Relaxed surfaces of CsSn9Se12S6 (P-3m1)

Miller indices refer to the conventional cell with roughly a = 11.3 Å, c = 8.9 Å. A slab's termination, or an adsorbate's site, needn't be the most stable one. Unless it was free, the lattice is the bulk crystal's, which may come from another functional.

A (12-31) slab (4 Cs, 24 S, 48 Se and 36 Sn atoms), relaxed in r2SCAN+rVV10 with the first 38 atoms held:
112
Lattice="14.3938 0 0 -6.4433 20.0316 0 0 0 29.4575" pbc="T T F"
Se 4.45 12.184 12.743
Se 11.427 5.495 12.815
S -2.557 18.962 12.831
Sn 4.448 1.461 13.024
Sn -2.429 8.147 13.029
Sn 4.995 14.834 12.974
S -1.869 10.666 13.151
S 5.604 17.333 13.21
Se 4.975 4.104 13.251
Cs 6.21 9.129 13.581
Se 7.445 14.153 13.911
S 6.815 0.925 13.953
S -0.105 7.592 14.011
Sn 0.454 10.111 14.133
Sn 7.972 16.797 14.139
Sn 7.424 3.424 14.189
Se 0.992 12.763 14.348
S -5.861 19.327 14.331
Se 7.969 6.074 14.419
Se 9.931 2.844 15.039
Se 2.93 9.51 15.074
Se -3.951 16.195 15.06
Sn -3.488 18.859 15.238
Sn 10.451 5.485 15.349
Sn 3.482 12.172 15.293
Se 3.476 1.468 15.548
Se 10.914 8.149 15.527
Se 4.033 14.834 15.513
Se 5.971 11.581 16.239
Se -1.006 18.27 16.168
S -1.569 5.016 16.255
Sn 5.983 0.889 16.398
Sn -1.008 7.547 16.448
Sn 6.509 14.233 16.453
S 6.591 3.388 16.634
S 7.068 16.752 16.575
Se -0.481 10.19 16.675
Cs 0.754 15.215 17.005
Se 6.717 4.376 7.976
Se 8.375 8.914 7.96
Se -0.157 11.078 8.01
Se 1.295 15.625 8.048
Se 7.23 17.702 8.032
Se 0.696 2.245 8.105
Sn 7.717 6.55 8.661
Sn 0.744 13.261 8.746
Sn -6.204 19.865 8.753
Se 10.106 6.04 9.436
Se -3.759 19.46 9.452
S 3.418 4.461 9.647
S 3.04 12.884 9.552
Sn 10.355 8.881 9.718
Sn 2.8 2.136 9.827
S -3.453 11.237 9.774
Sn 3.265 15.556 9.815
Se 3.869 18.041 9.808
Cs 11.95 3.087 10.137
Se -1.541 8.146 10.374
S 5.709 14.925 10.445
S 5.248 1.548 10.534
Sn 5.737 4.079 10.556
Sn -1.114 10.812 10.57
Sn 6.287 17.425 10.625
Se 6.433 6.739 10.909
S -0.407 13.318 10.952
Se 13.398 0.013 11.05
Se 8.302 3.416 11.579
Se 1.406 10.118 11.585
Se 8.844 16.785 11.555
Sn 8.947 5.984 11.922
Sn 1.974 12.702 11.883
Sn -4.914 19.348 11.974
Se 9.398 8.685 12.133
Se 1.842 2.01 12.239
Se 2.379 15.371 12.251
Se 8.539 0.232 17.211
S 1.474 7.058 17.278
S 8.93 13.757 17.404
Sn 8.948 2.92 17.483
Sn 1.954 9.592 17.536
Sn -5.016 16.303 17.5
S 9.643 5.345 17.809
Se -4.41 18.871 17.776
Se 2.623 12.147 17.882
Se 11.48 2.125 18.39
Se 4.49 8.839 18.422
Se -2.599 15.514 18.598
Sn 12.089 4.764 18.794
Sn 5.183 11.457 18.941
Sn -1.822 18.191 18.913
Se 5.128 0.853 19.106
Se -1.864 7.418 19.135
Se 5.495 14.143 19.102
Se 0.204 4.275 19.541
Sn 0.674 6.808 19.621
Sn 7.661 0.122 19.656
S 7.53 11.171 19.743
Sn 8.005 13.553 19.713
S 7.93 2.826 19.821
S 0.957 9.502 19.887
Se 8.129 16.446 19.904
Se 0.622 17.663 19.871
Cs 1.554 1.04 20.519
Sn 10.187 2.338 20.635
Sn 3.236 9.054 20.675
Sn -3.949 15.874 20.793
S 9.526 0.126 21.333
S 4.198 11.109 21.325
Se 11.207 4.463 21.4
Se 2.574 6.727 21.446
S 9.783 13.641 21.458
Se -2.844 17.962 21.576

A (10-12) slab (3 Cs, 18 S, 36 Se and 27 Sn atoms), relaxed in r2SCAN+rVV10 with the first 52 atoms held:
84
Lattice="11.3423 0 0 0 21.5517 0 0 0 33.1119" pbc="T T F"
Se 5.671 19.546 13.008
S 1.858 19.615 13.175
S 9.484 19.615 13.175
Sn 5.671 0.645 13.544
Sn 1.921 0.611 13.597
Sn 9.421 0.611 13.597
S 5.671 3.204 13.999
Se 1.93 3.275 14.121
Se 9.413 3.275 14.121
Se 3.741 16.61 14.376
Se 7.601 16.61 14.376
S 0 16.682 14.498
Sn 3.75 19.275 14.9
Sn 7.592 19.275 14.9
Sn 0 19.241 14.953
S 3.813 0.271 15.322
S 7.529 0.271 15.322
Se 0 0.34 15.489
Se 1.902 13.595 15.692
Se 9.44 13.595 15.692
Se 5.671 13.564 15.75
Cs 0 5.466 16.268
Sn 1.829 16.242 16.268
Sn 5.671 16.242 16.268
Sn 9.513 16.242 16.268
Se 1.902 18.889 16.844
Se 5.671 18.92 16.786
Se 9.44 18.889 16.844
Se 0 10.592 17.047
S 3.813 10.661 17.214
S 7.529 10.661 17.214
Sn 0 13.243 17.583
Sn 3.75 13.209 17.636
Sn 7.592 13.209 17.636
S 0 15.802 18.038
Se 3.741 15.873 18.16
Se 7.601 15.873 18.16
Se 1.93 7.657 18.415
Se 9.413 7.657 18.415
S 5.671 7.728 18.537
Sn 1.921 10.321 18.939
Sn 9.421 10.321 18.939
Sn 5.671 10.287 18.992
S 1.858 12.868 19.361
S 9.484 12.868 19.361
Se 5.671 12.938 19.528
Se 3.769 4.641 19.731
Se 7.573 4.641 19.731
Se 0 4.61 19.789
Sn 0 7.288 20.307
Sn 3.842 7.288 20.307
Sn 7.5 7.288 20.307
Cs 0 2.431 8.456
Se 1.906 4.558 10.603
Se 9.437 4.558 10.603
S 5.671 4.48 10.718
Se 3.761 0.947 11.601
Se 7.581 0.947 11.601
Se 0 0.974 11.655
Sn 3.848 3.532 12.102
Sn 7.495 3.532 12.102
Sn 0 3.589 12.172
Cs 5.671 14.43 12.375
Se 0 9.946 20.819
Se 3.774 9.929 20.873
Se 7.568 9.929 20.873
Se 5.671 1.582 21.096
S 1.875 1.792 21.211
S 9.468 1.792 21.211
Sn 5.671 4.264 21.593
Sn 1.921 4.286 21.669
Sn 9.422 4.286 21.669
S 5.671 6.821 22.067
Se 1.917 6.923 22.194
Se 9.425 6.923 22.194
Sn 0 1.437 23.031
Sn 3.785 1.448 23.081
Sn 7.558 1.448 23.081
S 3.823 3.943 23.405
S 7.52 3.943 23.405
Se 0 3.99 23.601
Se 1.896 0.326 24.406
Se 9.446 0.326 24.406
Se 5.671 0.624 24.641
